Relaxed structures: amorphous Sr0.6Y0.4O1.2 on 4H-SiC

The learned potential PET-MAD made the insulator by melting and quenching. DFT then relaxed each cell, the stacks only partly.

A periodic stack with two interfaces, and hydrogen caps where the channel is cut (C120H24O60Si120Sr24Y16), relaxed in r2SCAN:
364
Lattice="9.2284 5.328 0 -9.2284 5.328 0 0 0 48.4847" pbc="T T T"
Si -4.653 2.688 0.013
Si -6.161 5.357 0.016
Si 3.093 5.327 0.429
C -3.09 1.801 0.597
C 0.007 1.79 0.583
C 3.07 1.811 0.617
C -4.642 4.446 0.644
C -1.544 4.437 0.598
C 1.53 4.442 0.61
C 4.65 4.45 0.603
C 7.693 4.47 0.603
C -3.076 7.1 0.603
C -0.026 7.094 0.602
C 1.536 9.754 0.611
C 3.054 7.108 0.672
Si -3.071 1.783 2.491
Si 0.004 1.772 2.483
Si 3.074 1.776 2.499
Si -4.613 4.442 2.508
Si -1.543 4.443 2.486
Si 4.633 4.437 2.544
Si 7.694 4.449 2.488
Si -3.076 7.096 2.486
Si -0.013 7.103 2.494
Si 1.532 9.764 2.495
Si 1.527 4.434 2.551
Si 3.072 7.114 2.57
C -1.538 0.888 3.142
C 1.538 0.888 3.142
C -6.152 3.552 3.142
C -3.076 3.552 3.142
C 0 3.552 3.142
C 3.076 3.552 3.142
C 6.152 3.552 3.142
C -4.614 6.216 3.142
C -1.538 6.216 3.142
C 1.538 6.216 3.142
C 4.614 6.216 3.142
C 0 8.88 3.142
Si -1.538 0.888 5.036
Si 1.538 0.888 5.036
Si -6.152 3.552 5.036
Si -3.076 3.552 5.036
Si 0 3.552 5.036
Si 3.076 3.552 5.036
Si 6.152 3.552 5.036
Si -4.614 6.216 5.036
Si -1.538 6.216 5.036
Si 1.538 6.216 5.036
Si 4.614 6.216 5.036
Si 0 8.88 5.036
C -3.076 1.776 5.666
C 0 1.776 5.666
C 3.076 1.776 5.666
C -7.69 4.44 5.666
C -4.614 4.44 5.666
C -1.538 4.44 5.666
C 1.538 4.44 5.666
C 4.614 4.44 5.666
C 7.69 4.44 5.666
C -3.076 7.104 5.666
C 0 7.104 5.666
C 3.076 7.104 5.666
Si -3.076 1.776 7.554
Si 0 1.776 7.554
Si 3.076 1.776 7.554
Si -7.69 4.44 7.554
Si -4.614 4.44 7.554
Si -1.538 4.44 7.554
Si 1.538 4.44 7.554
Si 4.614 4.44 7.554
Si 7.69 4.44 7.554
Si -3.076 7.104 7.554
Si 0 7.104 7.554
Si 3.076 7.104 7.554
C 0 0 8.178
C -4.614 2.664 8.178
C -1.538 2.664 8.178
C 1.538 2.664 8.178
C 4.614 2.664 8.178
C -6.152 5.328 8.178
C -3.076 5.328 8.178
C 0 5.328 8.178
C 3.076 5.328 8.178
C 6.152 5.328 8.178
C -1.538 7.992 8.178
C 1.538 7.992 8.178
Si 0 0 10.071
Si -4.614 2.664 10.071
Si -1.538 2.664 10.071
Si 1.538 2.664 10.071
Si 4.614 2.664 10.071
Si -6.152 5.328 10.071
Si -3.076 5.328 10.071
Si 0 5.328 10.071
Si 3.076 5.328 10.071
Si 6.152 5.328 10.071
Si -1.538 7.992 10.071
Si 1.538 7.992 10.071
C -3.076 1.776 10.702
C 0 1.776 10.702
C 3.076 1.776 10.702
C -7.69 4.44 10.702
C -4.614 4.44 10.702
C -1.538 4.44 10.702
C 1.538 4.44 10.702
C 4.614 4.44 10.702
C 7.69 4.44 10.702
C -3.076 7.104 10.702
C 0 7.104 10.702
C 3.076 7.104 10.702
H -3.076 1.776 11.772
H 0 1.776 11.772
H 3.076 1.776 11.772
H -7.69 4.44 11.772
H -4.614 4.44 11.772
H -1.538 4.44 11.772
H 1.538 4.44 11.772
H 4.614 4.44 11.772
H 7.69 4.44 11.772
H -3.076 7.104 11.772
H 0 7.104 11.772
H 3.076 7.104 11.772
H -3.076 1.776 15.632
H 0 1.776 15.632
H 3.076 1.776 15.632
H -7.69 4.44 15.632
H -4.614 4.44 15.632
H -1.538 4.44 15.632
H 1.538 4.44 15.632
H 4.614 4.44 15.632
H 7.69 4.44 15.632
H -3.076 7.104 15.632
H 0 7.104 15.632
H 3.076 7.104 15.632
C -3.076 1.776 16.702
C 0 1.776 16.702
C 3.076 1.776 16.702
C -7.69 4.44 16.702
C -4.614 4.44 16.702
C -1.538 4.44 16.702
C 1.538 4.44 16.702
C 4.614 4.44 16.702
C 7.69 4.44 16.702
C -3.076 7.104 16.702
C 0 7.104 16.702
C 3.076 7.104 16.702
Si 0 0 17.333
Si -4.614 2.664 17.333
Si -1.538 2.664 17.333
Si 1.538 2.664 17.333
Si 4.614 2.664 17.333
Si -6.152 5.328 17.333
Si -3.076 5.328 17.333
Si 0 5.328 17.333
Si 3.076 5.328 17.333
Si 6.152 5.328 17.333
Si -1.538 7.992 17.333
Si 1.538 7.992 17.333
C 0 0 19.227
C -4.614 2.664 19.227
C -1.538 2.664 19.227
C 1.538 2.664 19.227
C 4.614 2.664 19.227
C -6.152 5.328 19.227
C -3.076 5.328 19.227
C 0 5.328 19.227
C 3.076 5.328 19.227
C 6.152 5.328 19.227
C -1.538 7.992 19.227
C 1.538 7.992 19.227
Si -3.076 1.776 19.85
Si 0 1.776 19.85
Si 3.076 1.776 19.85
Si -7.69 4.44 19.85
Si -4.614 4.44 19.85
Si -1.538 4.44 19.85
Si 1.538 4.44 19.85
Si 4.614 4.44 19.85
Si 7.69 4.44 19.85
Si -3.076 7.104 19.85
Si 0 7.104 19.85
Si 3.076 7.104 19.85
C -3.076 1.776 21.738
C 0 1.776 21.738
C 3.076 1.776 21.738
C -7.69 4.44 21.738
C -4.614 4.44 21.738
C -1.538 4.44 21.738
C 1.538 4.44 21.738
C 4.614 4.44 21.738
C 7.69 4.44 21.738
C -3.076 7.104 21.738
C 0 7.104 21.738
C 3.076 7.104 21.738
Si -1.538 0.888 22.369
Si 1.538 0.888 22.369
Si -6.152 3.552 22.369
Si -3.076 3.552 22.369
Si 0 3.552 22.369
Si 3.076 3.552 22.369
Si 6.152 3.552 22.369
Si -4.614 6.216 22.369
Si -1.538 6.216 22.369
Si 1.538 6.216 22.369
Si 4.614 6.216 22.369
Si 0 8.88 22.369
C -1.538 0.888 24.262
C 1.538 0.888 24.262
C -6.152 3.552 24.262
C -3.076 3.552 24.262
C 0 3.552 24.262
C 3.076 3.552 24.262
C 6.152 3.552 24.262
C -4.614 6.216 24.262
C -1.538 6.216 24.262
C 1.538 6.216 24.262
C 4.614 6.216 24.262
C 0 8.88 24.262
Si -0.008 1.772 24.919
Si 3.077 1.78 24.91
Si -4.621 4.44 24.879
Si -1.535 4.447 24.898
Si 1.55 4.431 24.889
Si 4.618 4.43 24.904
Si -7.694 4.45 24.891
Si -3.086 7.105 24.895
Si 0.006 7.104 24.864
Si 3.079 7.102 24.876
Si 6.152 7.098 24.913
Si -1.532 9.754 24.915
C -4.636 4.438 26.749
C 0.039 7.1 26.722
C 3.083 7.103 26.744
C -0.037 1.772 26.839
C 3.069 1.785 26.808
C 1.583 4.411 26.776
C 4.633 4.416 26.803
C -7.698 4.472 26.781
C -1.524 4.476 26.812
C -3.103 7.093 26.779
C 6.149 7.087 26.829
C -1.517 9.704 26.833
Si 0.091 5.348 27.338
Si 1.56 8.017 27.319
Si -4.639 2.684 27.408
Si -1.576 2.706 27.446
Si -6.154 5.344 27.406
Si -3.127 5.324 27.367
Si 3.119 5.337 27.386
Si 6.179 5.268 27.423
Si -1.52 7.869 27.415
Si 1.519 2.641 27.457
Si -4.621 7.974 27.49
Si -0.017 10.639 27.472
O -4.689 2.743 29.028
O -3.248 5.276 29.011
O 0.312 5.41 28.978
O 3.211 5.43 29.031
O -1.476 7.502 29.004
O 1.613 8.11 28.953
O 1.419 2.598 29.099
O -1.657 2.894 29.103
O 6.233 5.152 29.071
O -6.154 5.394 29.05
O 9.193 5.308 29.157
O -4.666 7.907 29.155
Y -1.444 5.138 30.152
Y 1.69 6.518 30.316
Y 5.23 6.58 30.272
Y -0.252 1.959 30.464
Y -7.536 4.441 30.463
Y -4.61 6.09 30.526
Sr 2.918 3.619 30.594
Sr -1.679 9.031 30.575
O 0.11 4.016 31.495
O 0.609 8.047 31.498
O -2.636 6.271 31.623
O 3.491 6.282 31.626
O -2.299 1.372 31.811
O -5.709 4.497 31.778
O 0.797 0.633 31.895
O -5.365 7.535 32.458
Sr -4.676 2.746 33.139
Sr -0.739 0.758 33.669
Sr -6.713 5.574 33.662
Y -2.975 6.435 33.778
Sr 1.033 7.582 33.769
Sr 0.234 4.31 33.857
Y 3.429 3.329 34.288
O -3.631 4.551 34.411
O 2.415 5.219 34.534
O -0.935 6.307 34.579
O 0.499 9.746 34.622
O 1.488 2.345 34.874
O -4.017 7.846 35.157
O 3.108 8.12 35.183
Y 3.005 6.224 36.495
Sr -3.932 3.816 36.638
Sr 1.169 9.208 36.778
Sr -1.071 5.987 36.95
Sr 0.647 2.757 37.328
O 4.688 5.172 37.298
O 1.197 5.343 37.443
Sr -3.44 8.346 37.395
O -1.555 3.614 37.492
O -0.882 8.313 38.005
O -3.718 5.838 38.111
O 3.15 7.994 38.144
O -8.268 5.701 38.487
Sr -5.881 5.052 39.199
Sr 5.143 6.312 39.508
Sr 1.404 6.562 39.593
Y -0.476 9.72 39.634
Sr -2.214 4.652 39.76
O 7.065 5.224 40.629
O -3.452 2.986 40.915
O -0.327 5.671 41.039
O 3.269 5.738 41
O 0.782 8.623 41.033
O -5.667 5.098 41.424
Sr 3.49 7.989 41.912
Sr -1.755 1.947 42.363
Sr 1.61 4.306 42.386
Sr -7.722 5.509 42.668
Y -0.249 7.362 42.705
Sr 5.404 4.207 42.882
Sr -3.958 5.084 43.132
O 0.494 2.324 43.417
O -2.267 7.674 43.443
O 0.516 5.702 44.012
O 3.287 3.887 44.145
O 6.75 5.777 44.064
O 0.603 9.051 44.118
O -2.17 3.596 44.217
O -5.974 5.644 44.223
O 3.98 7.943 44.21
Y -0.195 3.417 45.262
Y -1.257 9.785 45.444
Y -3.332 2.08 45.456
Y 3.188 2.074 45.499
Y -6.615 3.879 45.496
Sr -1.707 6.256 45.475
Sr 2.343 5.796 45.6
O -1.549 2.62 46.791
O 1.53 2.825 46.764
O 4.644 2.766 46.838
O -3.176 5.203 46.829
O 0.074 5.198 46.8
O -9.138 5.342 46.794
O 6.223 5.46 46.771
O -1.528 8.119 46.831
O -6.205 5.49 46.889
O 1.581 7.819 46.853
O 4.34 7.948 46.888
Si -1.542 2.669 48.439
Si 1.538 2.667 48.423
Si -9.203 5.337 48.417
Si -3.116 5.303 48.42
Si -0.027 5.324 48.434
Si 6.185 5.375 48.401
Si -4.593 7.984 48.443
Si -1.554 8.024 48.46
Si 1.5 7.971 48.464

A periodic stack with two interfaces, and hydrogen caps where the channel is cut (C120H24O60Si120Sr24Y16), relaxed in r2SCAN:
364
Lattice="9.2284 5.328 0 -9.2284 5.328 0 0 0 48.2613" pbc="T T T"
Si -3.105 5.333 0.035
Si 6.099 5.406 0.018
Si -1.538 7.913 0.028
Si 1.484 8.034 0.025
Si 9.21 5.337 0.371
C 3.082 1.795 0.547
C -0.021 1.8 0.562
C -4.645 4.421 0.605
C 1.529 4.405 0.571
C 4.614 4.443 0.623
C -1.548 4.454 0.62
C -3.097 7.106 0.646
C 3.033 7.081 0.568
C -1.566 9.749 0.583
C -3.095 1.811 0.654
C -7.683 4.478 0.666
C -0.002 7.084 0.652
Si -3.085 1.79 2.511
Si 0.001 1.79 2.522
Si 3.083 1.785 2.466
Si -4.618 4.436 2.495
Si -1.542 4.442 2.497
Si 1.541 4.431 2.474
Si 4.607 4.441 2.496
Si -3.083 7.102 2.513
Si 0 7.088 2.518
Si 3.068 7.09 2.479
Si -1.549 9.759 2.543
Si -7.678 4.447 2.561
C -1.538 0.888 3.142
C 1.538 0.888 3.142
C -6.152 3.552 3.142
C -3.076 3.552 3.142
C 0 3.552 3.142
C 3.076 3.552 3.142
C 6.152 3.552 3.142
C -4.614 6.216 3.142
C -1.538 6.216 3.142
C 1.538 6.216 3.142
C 4.614 6.216 3.142
C 0 8.88 3.142
Si -1.538 0.888 5.036
Si 1.538 0.888 5.036
Si -6.152 3.552 5.036
Si -3.076 3.552 5.036
Si 0 3.552 5.036
Si 3.076 3.552 5.036
Si 6.152 3.552 5.036
Si -4.614 6.216 5.036
Si -1.538 6.216 5.036
Si 1.538 6.216 5.036
Si 4.614 6.216 5.036
Si 0 8.88 5.036
C -3.076 1.776 5.666
C 0 1.776 5.666
C 3.076 1.776 5.666
C -7.69 4.44 5.666
C -4.614 4.44 5.666
C -1.538 4.44 5.666
C 1.538 4.44 5.666
C 4.614 4.44 5.666
C 7.69 4.44 5.666
C -3.076 7.104 5.666
C 0 7.104 5.666
C 3.076 7.104 5.666
Si -3.076 1.776 7.554
Si 0 1.776 7.554
Si 3.076 1.776 7.554
Si -7.69 4.44 7.554
Si -4.614 4.44 7.554
Si -1.538 4.44 7.554
Si 1.538 4.44 7.554
Si 4.614 4.44 7.554
Si 7.69 4.44 7.554
Si -3.076 7.104 7.554
Si 0 7.104 7.554
Si 3.076 7.104 7.554
C 0 0 8.178
C -4.614 2.664 8.178
C -1.538 2.664 8.178
C 1.538 2.664 8.178
C 4.614 2.664 8.178
C -6.152 5.328 8.178
C -3.076 5.328 8.178
C 0 5.328 8.178
C 3.076 5.328 8.178
C 6.152 5.328 8.178
C -1.538 7.992 8.178
C 1.538 7.992 8.178
Si 0 0 10.071
Si -4.614 2.664 10.071
Si -1.538 2.664 10.071
Si 1.538 2.664 10.071
Si 4.614 2.664 10.071
Si -6.152 5.328 10.071
Si -3.076 5.328 10.071
Si 0 5.328 10.071
Si 3.076 5.328 10.071
Si 6.152 5.328 10.071
Si -1.538 7.992 10.071
Si 1.538 7.992 10.071
C -3.076 1.776 10.702
C 0 1.776 10.702
C 3.076 1.776 10.702
C -7.69 4.44 10.702
C -4.614 4.44 10.702
C -1.538 4.44 10.702
C 1.538 4.44 10.702
C 4.614 4.44 10.702
C 7.69 4.44 10.702
C -3.076 7.104 10.702
C 0 7.104 10.702
C 3.076 7.104 10.702
H -3.076 1.776 11.772
H 0 1.776 11.772
H 3.076 1.776 11.772
H -7.69 4.44 11.772
H -4.614 4.44 11.772
H -1.538 4.44 11.772
H 1.538 4.44 11.772
H 4.614 4.44 11.772
H 7.69 4.44 11.772
H -3.076 7.104 11.772
H 0 7.104 11.772
H 3.076 7.104 11.772
H -3.076 1.776 15.632
H 0 1.776 15.632
H 3.076 1.776 15.632
H -7.69 4.44 15.632
H -4.614 4.44 15.632
H -1.538 4.44 15.632
H 1.538 4.44 15.632
H 4.614 4.44 15.632
H 7.69 4.44 15.632
H -3.076 7.104 15.632
H 0 7.104 15.632
H 3.076 7.104 15.632
C -3.076 1.776 16.702
C 0 1.776 16.702
C 3.076 1.776 16.702
C -7.69 4.44 16.702
C -4.614 4.44 16.702
C -1.538 4.44 16.702
C 1.538 4.44 16.702
C 4.614 4.44 16.702
C 7.69 4.44 16.702
C -3.076 7.104 16.702
C 0 7.104 16.702
C 3.076 7.104 16.702
Si 0 0 17.333
Si -4.614 2.664 17.333
Si -1.538 2.664 17.333
Si 1.538 2.664 17.333
Si 4.614 2.664 17.333
Si -6.152 5.328 17.333
Si -3.076 5.328 17.333
Si 0 5.328 17.333
Si 3.076 5.328 17.333
Si 6.152 5.328 17.333
Si -1.538 7.992 17.333
Si 1.538 7.992 17.333
C 0 0 19.227
C -4.614 2.664 19.227
C -1.538 2.664 19.227
C 1.538 2.664 19.227
C 4.614 2.664 19.227
C -6.152 5.328 19.227
C -3.076 5.328 19.227
C 0 5.328 19.227
C 3.076 5.328 19.227
C 6.152 5.328 19.227
C -1.538 7.992 19.227
C 1.538 7.992 19.227
Si -3.076 1.776 19.85
Si 0 1.776 19.85
Si 3.076 1.776 19.85
Si -7.69 4.44 19.85
Si -4.614 4.44 19.85
Si -1.538 4.44 19.85
Si 1.538 4.44 19.85
Si 4.614 4.44 19.85
Si 7.69 4.44 19.85
Si -3.076 7.104 19.85
Si 0 7.104 19.85
Si 3.076 7.104 19.85
C -3.076 1.776 21.738
C 0 1.776 21.738
C 3.076 1.776 21.738
C -7.69 4.44 21.738
C -4.614 4.44 21.738
C -1.538 4.44 21.738
C 1.538 4.44 21.738
C 4.614 4.44 21.738
C 7.69 4.44 21.738
C -3.076 7.104 21.738
C 0 7.104 21.738
C 3.076 7.104 21.738
Si -1.538 0.888 22.369
Si 1.538 0.888 22.369
Si -6.152 3.552 22.369
Si -3.076 3.552 22.369
Si 0 3.552 22.369
Si 3.076 3.552 22.369
Si 6.152 3.552 22.369
Si -4.614 6.216 22.369
Si -1.538 6.216 22.369
Si 1.538 6.216 22.369
Si 4.614 6.216 22.369
Si 0 8.88 22.369
C -1.538 0.888 24.262
C 1.538 0.888 24.262
C -6.152 3.552 24.262
C -3.076 3.552 24.262
C 0 3.552 24.262
C 3.076 3.552 24.262
C 6.152 3.552 24.262
C -4.614 6.216 24.262
C -1.538 6.216 24.262
C 1.538 6.216 24.262
C 4.614 6.216 24.262
C 0 8.88 24.262
Si -0.008 7.094 24.845
Si 3.088 7.095 24.834
Si -3.072 1.776 24.897
Si -0.01 1.776 24.938
Si -4.603 4.447 24.922
Si -1.532 4.443 24.908
Si 1.543 4.428 24.916
Si 4.614 4.434 24.91
Si 7.688 4.44 24.904
Si -7.686 4.453 24.859
Si -6.15 7.096 24.93
Si -3.073 7.109 24.904
C 3.102 7.092 26.735
C -7.671 4.445 26.796
C -4.587 4.442 26.826
C 1.567 4.428 26.809
C 4.627 4.436 26.801
C -1.513 4.474 26.778
C -6.155 7.072 26.839
C -3.049 7.117 26.78
C 0.016 7.083 26.768
C 6.149 7.094 26.766
C -1.516 9.752 26.787
C -0.018 1.77 26.852
Si 1.563 7.979 26.96
Si -4.596 2.657 27.403
Si -1.59 2.717 27.446
Si 3.097 5.328 27.441
Si 6.184 5.324 27.4
Si -4.603 7.97 27.417
Si -1.506 7.984 27.428
Si 1.532 2.653 27.482
Si -6.121 5.292 27.525
Si 0.042 5.301 27.452
Si -3.037 5.359 27.455
Si -0.005 10.633 27.482
O -1.814 2.893 29.021
O 6.254 5.288 29.048
O -4.563 7.923 29.043
O 4.494 7.873 29.014
O 1.497 2.677 29.111
O 0.128 5.419 29.073
O -3.008 5.482 29.077
O 3.153 5.53 29.053
O -1.355 7.915 29.068
O 0.083 10.464 29.091
O -6.183 5.144 29.161
Sr 0.947 8.515 30.229
Y -3.024 8.738 30.299
Sr -0.597 1.664 30.431
Y 4.826 6.226 30.452
Sr 3.016 1.745 30.621
Sr -4.313 4.188 30.554
Y -1.422 5.665 30.642
Sr 1.799 4.556 30.693
O 4.375 4.231 31.318
O -2.296 7.404 31.822
O -2.2 4.061 31.926
O 0.353 6.096 31.955
O 1.132 2.314 32.096
O 6.946 5.997 32.093
O 4.423 7.654 32.066
O 0.8 8.998 32.548
Y -2.816 2.4 33.294
Y -0.725 7.601 33.34
Sr -0.008 0.452 33.434
Sr 5.062 4.361 33.618
Sr 0.523 4.238 33.746
Sr 2.953 7.273 33.904
O 2.775 4.912 34.297
O -1.093 2.457 34.779
O -1.194 9.341 34.894
O 5.28 6.795 35.011
O -4.331 7.708 34.996
O -0.552 6.272 35.072
O -6.133 3.893 35.544
Y -5.18 5.9 35.773
Sr 0.829 8.892 36.286
Sr 7.254 5.933 36.441
Sr -2.326 7.632 36.41
Sr 3.439 4.057 36.485
Sr -1.36 4.159 36.651
O -3.526 5.378 37.002
Sr -4.587 2.69 37.09
O -6.184 6.946 37.315
O 0.22 0.138 37.577
O 0.853 4.046 37.699
O 5.521 3.726 37.907
O 3.289 6.214 37.94
O -2.304 2.309 38.254
O 0.016 7.743 38.27
Y 1.268 2.012 38.442
Y 1.298 5.978 38.636
Sr -4.446 6.865 39.056
Y -0.269 9.667 39.472
Sr 4.615 5.031 39.719
O 0.353 1.112 40.214
O 2.749 2.644 40.193
Y -1.721 1.821 40.345
O 7.078 4.941 40.41
O 1.914 5.571 40.619
O -4.424 5.409 40.961
O 0.704 9.166 41.322
O -0.822 3.633 41.503
Sr -6.804 5.774 41.625
O -3.428 2.122 41.798
Y 1.495 3.716 41.767
Y -2.968 4.24 41.982
Sr 1.591 7.257 42.297
Sr -1.519 9.151 42.532
O 1.912 2.129 43.425
O 2.407 5.01 43.517
Sr 4.836 6.394 43.82
O 5.249 3.995 43.884
O -0.465 7.261 43.853
O 3.095 8.545 43.984
O -2.872 4.638 44.055
O 8.195 5.235 44.416
Sr -0.378 2.282 44.756
Y 3.172 3.366 44.971
Sr 1.243 9.927 45.055
Y -1.567 5.981 45.291
Sr 1.775 6.553 45.342
Y -4.626 4.252 45.403
Y 6.641 3.984 45.505
O 1.522 2.564 46.462
O 4.754 2.78 46.532
O 3.094 5.091 46.549
O -1.61 2.767 46.587
O -6.182 5.299 46.563
O 0.018 5.357 46.581
O 4.533 7.877 46.589
O -3.179 5.381 46.672
O 6.093 5.54 46.677
O -1.558 7.796 46.656
O 1.3 8.313 46.715
Si 1.543 2.65 48.103
Si -1.6 2.701 48.176
Si 4.641 2.684 48.17
Si 0.001 5.307 48.23
Si 3.077 5.269 48.179
Si -6.145 5.355 48.202
Si 4.582 7.953 48.218
